Relaxed point defects in Al4Se3 (Pnnm)

Each is one defect in a periodic cell, named by the atoms that it adds and removes. Nearby atoms may have rearranged, and its site needn't be the most stable one. Unless it was free, the lattice is the bulk crystal's, which may come from another functional.

Al in place of one Se atom (Al49Se35, charge +4, atomic moments summing to 0.4 μB), loosely relaxed in r2SCAN+rVV10:
84
Lattice="-11.2906 0 0 0 0 -11.8974 0 -13.5655 0" pbc="T T T"
Se -4.023 -10.343 -11.895
Se -7.47 -8.104 -11.873
Se -3.93 -5.75 -11.886
Al -1.588 -5.115 -11.858
Al -0.18 -2.405 -11.892
Al -1.502 -0.187 -11.871
Al -10.925 -10.938 -11.805
Al -10.935 -6.729 -11.767
Al -7.032 -1.774 -10.337
Se -9.339 -5.501 -10.139
Al -7.05 -6.55 -10.029
Se -1.678 -3.422 -9.995
Al -4.05 -2.549 -9.985
Se -9.541 -1.209 -9.952
Se -1.832 -12.335 -9.869
Al -7.111 -11.223 -9.864
Se -1.764 -8.002 -9.936
Al -4.094 -7.201 -9.896
Se -9.55 -10.252 -9.819
Al -4.442 -12.15 -9.722
Al -5.631 -4.483 -9.474
Al -5.656 -9.181 -9.335
Al -11.048 -11.188 -7.98
Al -10.096 -8.307 -8.038
Se -7.446 -7.936 -7.968
Se -3.863 -5.643 -7.976
Al -9.671 -4.247 -7.999
Se -7.314 -3.339 -7.99
Se -3.954 -1.086 -7.999
Al -1.543 -0.29 -7.952
Al -9.894 -13.486 -7.853
Se -7.501 -12.677 -7.872
Al -1.529 -9.317 -7.855
Se -3.951 -10.194 -7.753
Al -1.099 -5.534 -7.825
Al -0.3 -2.555 -7.849
Al -6.528 -0.936 -6.183
Se -9.493 -5.746 -6.06
Se -1.723 -3.529 -6.004
Al -4.029 -2.577 -5.962
Se -1.882 -12.53 -5.905
Al -4.42 -12.107 -5.875
Al -7.133 -11.202 -5.922
Se -9.542 -10.256 -5.94
Se -1.909 -7.782 -5.878
Al -4.359 -6.85 -5.851
Al -7.135 -6.51 -5.93
Al -6.061 -4.099 -5.892
Se -9.488 -1.36 -5.937
Al -5.513 -9.207 -5.759
Al -9.915 -8.541 -4.074
Al -0.346 -6.523 -4.117
Al -9.799 -13.465 -4.026
Al -11.106 -11.271 -4.003
Se -3.979 -10.252 -3.965
Al -1.603 -9.441 -4.026
Al -9.823 -4.426 -3.967
Al -0.361 -2.7 -4.033
Se -7.479 -7.952 -3.938
Se -7.426 -3.451 -3.858
Se -3.992 -1.219 -3.851
Al -1.619 -0.441 -3.94
Se -7.439 -12.584 -3.844
Se -3.875 -5.56 -3.814
Al -5.735 -4.56 -2.367
Se -9.749 -10.111 -2.082
Se -1.741 -12.403 -2.046
Al -4.143 -11.785 -2.011
Al -7.434 -10.879 -2.032
Se -1.709 -7.979 -2.019
Al -4.072 -7.199 -2.027
Se -9.643 -1.236 -1.974
Al -3.977 -2.703 -1.852
Al -5.882 -0.118 -1.894
Al -7.231 -6.55 -1.848
Se -9.531 -5.653 -1.789
Se -1.635 -3.495 -1.842
Al -5.666 -9.109 -1.426
Al -7.329 -2.245 -1.439
Se -7.474 -12.447 -0.086
Al -9.269 -3.772 -0.133
Al -9.869 -13.304 -0.014
Al -1.7 -9.484 -0.025
Se -3.901 -1.036 -0.008

Al in place of one Se atom (Al49Se35, charge -2, atomic moments summing to 0.4 μB), loosely relaxed in r2SCAN+rVV10:
84
Lattice="-11.2906 0 0 0 0 -11.8974 0 -13.5655 0" pbc="T T T"
Al -10.847 -10.888 -11.889
Al -10.733 -7.047 -11.892
Al -1.504 -0.146 -11.894
Al -5.929 -9.006 -10.511
Al -7.124 -6.552 -10.171
Se -1.774 -3.383 -10.077
Se -9.487 -5.61 -10.045
Al -4.252 -2.397 -10
Al -6.923 -1.595 -9.972
Se -1.732 -12.318 -9.865
Al -4.275 -11.741 -9.905
Al -6.856 -11.342 -9.89
Al -4.214 -7.164 -9.874
Se -9.504 -1.191 -9.939
Se -9.534 -10.278 -9.779
Se -1.827 -7.949 -9.744
Al -5.709 -4.493 -9.532
Al -11.132 -11.289 -8.086
Al -9.846 -8.508 -7.978
Se -3.906 -5.57 -8.028
Al -9.752 -4.237 -7.97
Se -7.371 -3.391 -7.981
Se -3.868 -1.027 -8.002
Al -1.489 -0.374 -7.977
Se -7.42 -7.866 -7.928
Al -0.354 -6.471 -7.947
Al -0.485 -2.746 -7.935
Al -9.865 -13.519 -7.847
Se -7.454 -12.603 -7.824
Se -3.948 -10.204 -7.798
Al -1.6 -9.441 -7.802
Se -1.75 -12.522 -5.957
Al -4.179 -11.915 -5.957
Al -7.297 -10.969 -5.975
Se -9.642 -10.131 -5.975
Al -5.561 -9.077 -5.95
Se -1.838 -7.744 -5.972
Al -7.205 -6.416 -5.951
Se -9.543 -5.654 -5.957
Se -1.785 -3.514 -5.976
Al -4.066 -2.464 -5.958
Al -5.946 -0.343 -5.982
Al -4.396 -6.756 -5.943
Al -6.046 -4.047 -5.92
Se -9.613 -1.388 -5.943
Al -9.831 -13.469 -4.074
Se -7.438 -12.579 -4.108
Se -3.946 -10.206 -4.115
Al -1.59 -9.412 -4.115
Al -0.423 -2.695 -4.085
Se -7.452 -7.889 -3.991
Al -9.721 -4.213 -3.952
Al -9.899 -8.524 -3.929
Al -0.369 -6.421 -3.921
Se -3.96 -5.533 -3.881
Se -7.362 -3.378 -3.901
Se -3.893 -1.045 -3.904
Al -1.525 -0.393 -3.947
Al -11.184 -11.312 -3.744
Se -1.867 -7.934 -2.167
Al -5.798 -4.43 -2.204
Se -1.732 -12.343 -2.053
Se -9.538 -10.299 -2.124
Al -4.285 -11.742 -2.003
Al -6.871 -11.332 -2.024
Al -4.261 -7.118 -2.043
Se -9.529 -1.161 -1.985
Se -9.5 -5.62 -1.89
Se -1.754 -3.405 -1.865
Al -4.18 -2.428 -1.899
Al -6.911 -1.513 -1.926
Al -7.153 -6.594 -1.773
Al -5.931 -9.005 -1.391
Al -9.801 -13.276 -0.003
Se -7.392 -12.663 -0.012
Se -3.8 -10.136 -0.009
Al -1.345 -9.106 -0.018
Al -8.038 -8.266 -0.003
Se -3.821 -5.749 -0.003
Al -1.411 -5.166 -0.013
Al -9.608 -3.981 -0.019
Se -7.29 -3.313 -0.037
Al -0.325 -2.407 -0.03
Se -3.91 -0.862 -0.01

Se in place of one Al atom (Al47Se37, charge +1), loosely relaxed in r2SCAN+rVV10:
84
Lattice="-11.2906 0 0 0 0 -11.8974 0 -13.5655 0" pbc="T T T"
Al -9.48 -4.151 -11.869
Al -11.108 -10.862 -11.838
Al -1.595 -9.008 -11.824
Al -0.067 -2.385 -11.831
Se -3.8 -1.086 -11.846
Se -4.021 -10.14 -11.71
Al -4.643 -12.484 -10.16
Se -1.524 -3.597 -10.06
Se -9.458 -5.705 -9.959
Al -3.857 -2.735 -9.977
Se -9.432 -1.158 -10.004
Se -1.879 -12.361 -9.943
Al -7.333 -11 -9.897
Al -7.095 -6.58 -9.926
Al -5.873 -4.306 -9.88
Al -6.741 -1.225 -9.908
Se -9.649 -10.072 -9.827
Al -5.432 -9.313 -9.825
Al -4.292 -6.974 -9.678
Se -1.927 -7.867 -9.647
Al -1.419 -0.338 -8.099
Al -9.855 -13.423 -7.964
Al -11.079 -11.163 -7.988
Al -0.448 -6.311 -7.999
Al -9.565 -4.229 -7.988
Se -7.223 -3.349 -8.003
Se -3.724 -1.28 -8.009
Se -7.5 -12.521 -7.914
Se -4.114 -10.3 -7.875
Al -1.758 -9.546 -7.918
Al -9.921 -8.304 -7.934
Se -7.421 -7.856 -7.827
Se -3.911 -5.515 -7.79
Al -0.042 -2.475 -7.517
Al -5.97 -0.626 -6.286
Al -4.267 -12.207 -6.151
Se -1.764 -12.538 -6.055
Al -7.441 -10.921 -6.005
Se -9.756 -10.105 -6.014
Al -5.498 -9.238 -5.979
Se -1.776 -8.1 -5.956
Al -5.843 -4.102 -6.045
Se -9.532 -1.271 -5.986
Al -4.047 -7.036 -5.888
Al -7.157 -6.338 -5.858
Se -9.486 -5.526 -5.851
Se -1.49 -3.564 -5.854
Al -3.765 -2.67 -5.928
Al -1.946 -9.983 -4.37
Se -4.261 -10.65 -4.24
Al -0.174 -2.506 -4.067
Al -9.867 -13.394 -4.015
Se -7.488 -12.448 -4.034
Al -11.015 -11.078 -3.962
Se -7.594 -7.946 -4
Al -9.344 -3.906 -4.011
Se -7.082 -3.069 -3.957
Se -3.786 -1.069 -3.98
Al -1.441 -0.236 -3.906
Se -3.227 -5.76 -3.838
Al -9.918 -7.607 -3.278
Al -1.088 -6.923 -3.031
Se -2.384 -8.788 -2.284
Al -4.635 -12.441 -2.087
Al -7.417 -10.917 -2.081
Se -9.797 -9.931 -2.082
Al -4.278 -7.134 -2.13
Se -9.161 -5.463 -2.093
Al -6.747 -1.107 -2.068
Se -1.86 -12.361 -1.967
Al -6.91 -6.573 -2.041
Al -5.859 -4.184 -2.043
Al -3.956 -2.497 -1.98
Se -9.414 -1.09 -1.955
Se -1.584 -3.321 -1.893
Al -5.719 -9.175 -1.344
Se -0.44 -6.751 -0.578
Se -7.519 -12.356 -0.056
Se -7.481 -7.953 -0.05
Al -1.852 -4.959 -0.106
Al -9.862 -13.187 -0.013
Se -4.064 -5.808 -0.015
Se -7.158 -3.35 -0.011
Al -1.458 -0.199 -0.01

Se in place of one Al atom (Al47Se37, charge +3), relaxed in r2SCAN+rVV10:
84
Lattice="-11.2906 0 0 0 0 -11.8974 0 -13.5655 0" pbc="T T T"
Al -0.089 -11.227 -11.686
Al -0.02 -2.341 -11.07
Al -5.361 -9.274 -10.058
Se -1.688 -12.455 -9.957
Al -4.408 -12.161 -10.004
Al -7.167 -6.585 -9.969
Al -5.942 -4.358 -10.006
Al -7.018 -1.737 -9.988
Se -9.52 -1.087 -9.957
Al -7.073 -11.185 -9.927
Al -4.011 -7.103 -9.888
Se -2.01 -3.264 -9.874
Al -4.406 -2.29 -9.928
Se -9.495 -10.208 -9.807
Se -1.651 -7.782 -9.832
Se -9.648 -6.56 -9.521
Al -11.243 -11.235 -8.213
Se -7.587 -3.547 -8.195
Al -9.182 -8.454 -8.083
Se -3.942 -10.276 -7.978
Al -1.672 -9.382 -7.96
Al -1.452 -5.069 -8.008
Al -10.099 -4.636 -7.986
Se -7.44 -12.539 -7.877
Se -3.915 -5.625 -7.933
Se -3.874 -0.937 -7.942
Al -1.467 -0.377 -7.902
Al -9.816 -13.324 -7.797
Se -6.897 -7.841 -7.804
Al -11.208 -2.381 -7.295
Se -1.757 -12.378 -5.979
Al -4.255 -11.923 -5.984
Al -7.233 -10.921 -6.01
Se -9.579 -9.763 -6.008
Al -5.381 -9.118 -5.991
Se -1.455 -7.923 -5.987
Al -3.798 -7.154 -6.001
Al -7.198 -6.063 -5.965
Al -6.276 -3.69 -5.983
Al -4.059 -2.493 -5.99
Al -6.026 -0.372 -5.959
Se -9.65 -5.906 -5.931
Se -1.724 -3.424 -5.933
Se -9.435 -1.29 -5.939
Se -6.88 -7.852 -4.171
Al -9.853 -13.306 -4.087
Se -7.467 -12.501 -4.128
Se -3.955 -10.257 -3.998
Al -1.67 -9.401 -4.021
Se -3.917 -5.648 -4.049
Se -3.887 -0.918 -4.04
Al -1.474 -0.353 -4.05
Al -9.162 -8.473 -3.909
Al -1.48 -5.074 -3.875
Al -10.122 -4.644 -3.87
Se -7.592 -3.569 -3.771
Al -11.248 -11.22 -3.557
Al -11.282 -2.383 -3.336
Se -9.604 -6.598 -2.423
Al -7.041 -11.193 -2.064
Se -9.448 -10.156 -2.15
Se -1.66 -7.812 -2.128
Al -4.012 -7.1 -2.077
Se -2.071 -3.224 -2.082
Al -4.475 -2.265 -2.07
Se -1.694 -12.421 -1.964
Al -4.374 -12.125 -1.977
Al -7.108 -6.624 -1.984
Al -5.956 -4.356 -1.954
Al -7.081 -1.735 -2.03
Se -9.56 -1.072 -1.977
Al -5.372 -9.264 -1.849
Al -10.012 -8.143 -0.121
Al -1.728 -4.526 -0.069
Se -10.67 -4.442 -0.052
Al -1.536 -0.498 -0.088
Al -9.708 -13.131 -0.021
Se -7.349 -12.57 -0.048
Se -3.838 -10.175 -0.026
Al -1.321 -9.032 -0.022
Se -7.376 -8.122 -0.017
Se -3.832 -5.684 -0.038
Se -7.436 -3.476 -0.031
Se -3.97 -0.869 -0.04

Se in place of one Al atom (Al47Se37, charge -3), loosely relaxed in r2SCAN+rVV10:
84
Lattice="-11.2906 0 0 0 0 -11.8974 0 -13.5655 0" pbc="T T T"
Se -3.96 -10.141 -11.874
Al -0.421 -2.628 -11.895
Al -1.435 -9.14 -11.827
Se -10.633 -7.806 -11.597
Al -0.699 -5.719 -11.444
Al -4.445 -12.12 -9.95
Al -5.532 -9.165 -10.039
Al -7.071 -6.556 -9.967
Se -1.807 -12.368 -9.909
Al -7.132 -11.188 -9.899
Al -4.398 -6.827 -9.871
Se -9.308 -5.365 -9.875
Al -5.832 -4.242 -9.92
Se -1.73 -3.292 -9.865
Al -4.031 -2.407 -9.908
Se -9.442 -1.169 -9.909
Al -6.767 -1.208 -9.921
Se -9.594 -10.456 -9.843
Se -2.152 -7.85 -9.788
Al -10.19 -8.076 -9.142
Se -7.653 -7.966 -8.054
Se -4.07 -10.251 -7.973
Al -9.911 -13.418 -7.887
Se -7.484 -12.567 -7.86
Al -11.041 -11.063 -7.863
Al -1.713 -9.409 -7.933
Se -3.956 -5.465 -7.88
Al -9.537 -3.947 -7.891
Se -7.175 -3.233 -7.906
Al -0.402 -2.597 -7.881
Se -3.852 -0.955 -7.896
Al -1.43 -0.205 -7.912
Al -0.453 -6.293 -7.832
Al -7.245 -6.522 -6.062
Al -5.379 -9.352 -5.964
Se -1.826 -7.871 -5.992
Al -4.285 -6.984 -5.994
Se -9.529 -5.561 -6
Al -5.782 -4.35 -5.955
Al -4.569 -12.431 -5.937
Se -1.854 -12.36 -5.928
Al -7.31 -11.037 -5.929
Se -9.672 -10.124 -5.886
Se -1.687 -3.417 -5.933
Al -3.99 -2.483 -5.926
Se -9.419 -1.241 -5.939
Al -6.73 -1.21 -5.949
Al -9.893 -13.467 -3.965
Se -7.502 -12.521 -3.974
Al -11.076 -11.168 -3.989
Se -4.067 -10.208 -3.957
Al -1.711 -9.443 -3.997
Se -7.495 -7.919 -3.998
Se -3.936 -5.563 -4.038
Al -9.582 -4.082 -3.97
Se -7.225 -3.336 -3.988
Al -0.386 -2.634 -3.968
Al -1.404 -0.228 -3.954
Al -9.98 -8.4 -3.896
Se -3.811 -0.979 -3.941
Al -0.409 -6.297 -3.686
Se -9.678 -10.232 -2.079
Se -1.906 -7.876 -2.082
Al -4.524 -12.29 -1.977
Se -1.818 -12.348 -1.988
Al -7.282 -11.038 -2.018
Al -4.277 -6.929 -2.038
Al -7.151 -6.525 -1.957
Se -9.468 -5.553 -1.974
Al -5.825 -4.285 -2.012
Se -1.682 -3.437 -1.99
Al -3.973 -2.498 -1.977
Se -9.423 -1.229 -1.985
Al -6.739 -1.175 -1.955
Al -5.477 -9.206 -1.79
Se -7.511 -12.531 -0.055
Al -9.91 -13.414 -0.022
Al -11.097 -11.085 -0.001
Se -7.351 -8.024 -0.027
Se -3.866 -5.554 -0.031
Al -9.59 -4.006 -0.028
Se -7.206 -3.271 -0.027
Se -3.857 -0.967 -0.023
Al -1.436 -0.221 -0.01
